Relaxed structures: Pm-3m ScPd3(100) on Pnnm CuSe2(101)

5 cells of ScPd3(100) on 2 of CuSe2(101), with [02-1] along [1-1-1]; the film is strained by −0.4% and −1.2% in the plane and +1.0% along its normal. The learned potential PET-MAD placed the film on the substrate, for up to three pairs of terminations. DFT then relaxed up to 6 Å on each side of the interface, with the rest of the substrate held and the rest of the film rigid, and the same atoms of each slab alone.

The strained slab of Pm-3m ScPd3(100) alone (45 Pd and 15 Sc atoms), relaxed in r2SCAN+rVV10:
60
Lattice="6.1953 6.2471 0 -6.1953 6.2471 0 0 0 23.04" pbc="T T F"
Pd -0.659 1.411 6.574
Pd 0.58 5.159 6.574
Pd -3.137 6.408 6.574
Pd 1.82 8.907 6.574
Pd -1.898 10.157 6.574
Sc 1.819 2.66 6.671
Sc -1.898 3.909 6.671
Sc 3.058 6.408 6.671
Sc -0.659 7.658 6.671
Sc 0.58 11.406 6.671
Pd -0.039 3.285 8.524
Pd -3.756 4.534 8.524
Pd 2.439 4.534 8.524
Pd -1.278 5.784 8.524
Pd 4.917 5.784 8.524
Pd -4.995 7.033 8.524
Pd 1.2 7.033 8.524
Pd -2.517 8.282 8.524
Pd 3.678 8.283 8.524
Pd -0.039 9.532 8.524
Pd -0.659 1.411 10.533
Pd 0.58 5.159 10.533
Pd -3.137 6.408 10.533
Pd 1.82 8.907 10.533
Pd -1.898 10.157 10.533
Sc 1.82 2.66 10.582
Sc -1.898 3.909 10.582
Sc 3.059 6.408 10.582
Sc -0.659 7.658 10.582
Sc 0.58 11.406 10.582
Pd -0.039 3.285 12.518
Pd -3.757 4.534 12.518
Pd 2.439 4.534 12.519
Pd -1.278 5.783 12.519
Pd 4.917 5.784 12.518
Pd -4.995 7.033 12.519
Pd 1.2 7.033 12.518
Pd -2.517 8.283 12.518
Pd 3.678 8.282 12.519
Pd -0.039 9.532 12.519
Pd -0.659 1.413 14.496
Pd 0.581 5.161 14.496
Pd -3.137 6.41 14.496
Pd 1.82 8.909 14.496
Pd -1.898 10.159 14.496
Sc 1.82 2.661 14.567
Sc -1.897 3.91 14.567
Sc 3.059 6.409 14.567
Sc -0.658 7.658 14.567
Sc 0.581 11.407 14.567
Pd -0.04 3.287 16.446
Pd -3.757 4.536 16.446
Pd 2.438 4.535 16.447
Pd -1.279 5.785 16.447
Pd 4.916 5.785 16.446
Pd -4.996 7.034 16.447
Pd 1.199 7.035 16.446
Pd -2.518 8.284 16.446
Pd 3.678 8.284 16.447
Pd -0.04 9.533 16.447

The interface (16 Cu, 45 Pd, 15 Sc and 32 Se atoms), relaxed in r2SCAN+rVV10:
108
Lattice="6.1953 6.2471 0 -6.1953 6.2471 0 0 0 35.84" pbc="T T F"
Se 0.744 2.771 7.002
Se -3.842 5.895 7.006
Se 2.354 5.896 7.006
Se 0.744 9.018 7.002
Cu 0.123 0.475 7.774
Cu -3.223 3.602 7.779
Cu 2.972 3.603 7.779
Cu 0.123 6.722 7.774
Se -0.745 4.31 8.006
Se -2.352 7.436 8.01
Se 3.843 7.436 8.01
Se -0.745 10.557 8.006
Se 2.347 3.689 10.144
Se -5.447 6.812 10.142
Se 0.748 6.812 10.142
Se 2.347 9.936 10.144
Cu -0.048 4.447 10.54
Cu -3.052 7.575 10.546
Cu 3.143 7.575 10.546
Cu -0.048 10.694 10.54
Se -0.728 2.075 11.162
Se -2.369 5.199 11.162
Se 3.826 5.199 11.162
Se -0.728 8.322 11.162
Se 0.719 4.629 13.033
Se 0.719 10.824 13.047
Se -3.793 7.685 13.066
Se 2.409 7.748 13.05
Cu 0.023 2.252 13.557
Cu -3.108 5.279 13.629
Cu 3.075 5.322 13.604
Cu 0.043 8.489 13.635
Se 5.447 6.13 14.042
Se -0.729 6.133 14.112
Se -2.357 2.947 14.188
Se -2.372 9.203 14.166
Se 0.811 2.388 15.978
Se 2.387 5.537 16.036
Se -3.864 5.43 16.088
Se 0.589 8.559 16.11
Cu -6.078 6.35 16.302
Cu 0.122 6.211 16.452
Cu 2.998 3.225 16.577
Se -0.727 3.976 16.931
Cu 2.556 9.501 16.989
Se 3.845 7.27 17.257
Se -0.914 10.562 17.255
Se -2.329 7.194 17.366
Pd 3.197 5.212 18.732
Pd -3.07 5.315 18.848
Pd -1.796 2.87 18.895
Pd 0.711 4.13 18.946
Pd 5.722 6.457 18.867
Pd 1.964 7.73 18.908
Pd -4.291 7.84 18.857
Pd -0.503 6.557 18.99
Pd -1.773 9.014 19.012
Pd 0.77 10.198 18.992
Pd 0.076 2.138 20.852
Sc 2.545 3.392 20.911
Sc -1.131 4.684 20.906
Sc -4.853 5.907 20.889
Pd 1.37 5.899 20.91
Pd -2.413 7.146 20.918
Sc 3.8 7.131 20.856
Pd 2.599 9.664 20.91
Pd -1.168 10.915 20.91
Sc 0.116 8.397 20.956
Pd -1.754 2.777 22.877
Pd 0.712 4.027 22.882
Pd -3.002 5.278 22.894
Pd 3.197 5.275 22.893
Pd -0.522 6.529 22.891
Pd 5.668 6.535 22.878
Pd -4.258 7.779 22.888
Pd 1.971 7.778 22.895
Pd -1.772 9.024 22.883
Pd 0.711 10.284 22.887
Pd 0.095 2.157 24.875
Sc 2.574 3.404 24.853
Sc -1.143 4.654 24.853
Sc -4.861 5.903 24.853
Pd 1.334 5.905 24.875
Pd -2.383 7.155 24.875
Sc 3.813 7.153 24.853
Sc 0.096 8.402 24.853
Pd 2.573 9.654 24.875
Pd -1.144 10.903 24.875
Pd -1.764 2.78 26.882
Pd 0.713 4.03 26.881
Pd -3.004 5.279 26.881
Pd 3.192 5.278 26.882
Pd -0.525 6.528 26.882
Pd 5.67 6.529 26.881
Pd -4.242 7.777 26.882
Pd 1.952 7.778 26.881
Pd -1.765 9.028 26.881
Pd 0.714 10.276 26.882
Pd 0.094 2.155 28.816
Sc 2.572 3.406 28.829
Sc -1.145 4.655 28.829
Sc -4.862 5.905 28.829
Pd 1.333 5.903 28.816
Pd -2.385 7.153 28.816
Sc 3.811 7.154 28.829
Sc 0.094 8.403 28.829
Pd 2.572 9.651 28.816
Pd -1.145 10.901 28.816

The strained slab of Pm-3m ScPd3(100) alone (45 Pd and 15 Sc atoms), relaxed in r2SCAN+rVV10:
60
Lattice="6.1953 6.2471 0 -6.1953 6.2471 0 0 0 23.04" pbc="T T F"
Pd -1.763 2.777 6.582
Pd 0.715 4.027 6.585
Pd -3.002 5.276 6.585
Pd 3.193 5.276 6.582
Pd -0.524 6.526 6.582
Pd 5.671 6.526 6.585
Pd -4.241 7.775 6.582
Pd 1.954 7.775 6.585
Pd -1.763 9.024 6.585
Pd 0.715 10.274 6.582
Pd 0.095 2.152 8.53
Sc 2.574 3.402 8.489
Sc -1.144 4.651 8.489
Sc -4.861 5.901 8.489
Pd 1.335 5.901 8.53
Sc 3.813 7.15 8.489
Pd -2.383 7.15 8.53
Sc 0.095 8.399 8.489
Pd 2.574 9.649 8.53
Pd -1.144 10.898 8.53
Pd -1.763 2.777 10.515
Pd 0.715 4.027 10.516
Pd -3.002 5.276 10.516
Pd 3.193 5.276 10.515
Pd -0.524 6.526 10.515
Pd 5.672 6.526 10.516
Pd -4.241 7.775 10.515
Pd 1.954 7.775 10.516
Pd -1.763 9.024 10.516
Pd 0.715 10.274 10.515
Pd 0.096 2.153 12.495
Sc 2.574 3.401 12.472
Sc -1.143 4.65 12.472
Sc -4.86 5.899 12.472
Pd 1.335 5.902 12.495
Sc 3.813 7.149 12.472
Pd -2.383 7.151 12.495
Sc 0.096 8.398 12.472
Pd 2.574 9.65 12.495
Pd -1.143 10.899 12.495
Pd -1.764 2.776 14.501
Pd 0.714 4.026 14.501
Pd -3.003 5.276 14.501
Pd 3.193 5.275 14.501
Pd -0.525 6.524 14.501
Pd 5.67 6.525 14.501
Pd -4.242 7.773 14.501
Pd 1.953 7.774 14.501
Pd -1.764 9.024 14.501
Pd 0.715 10.272 14.501
Pd 0.094 2.151 16.435
Sc 2.573 3.402 16.448
Sc -1.144 4.651 16.448
Sc -4.861 5.901 16.448
Pd 1.333 5.899 16.435
Pd -2.384 7.149 16.435
Sc 3.812 7.15 16.448
Sc 0.095 8.4 16.448
Pd 2.572 9.648 16.435
Pd -1.145 10.897 16.435
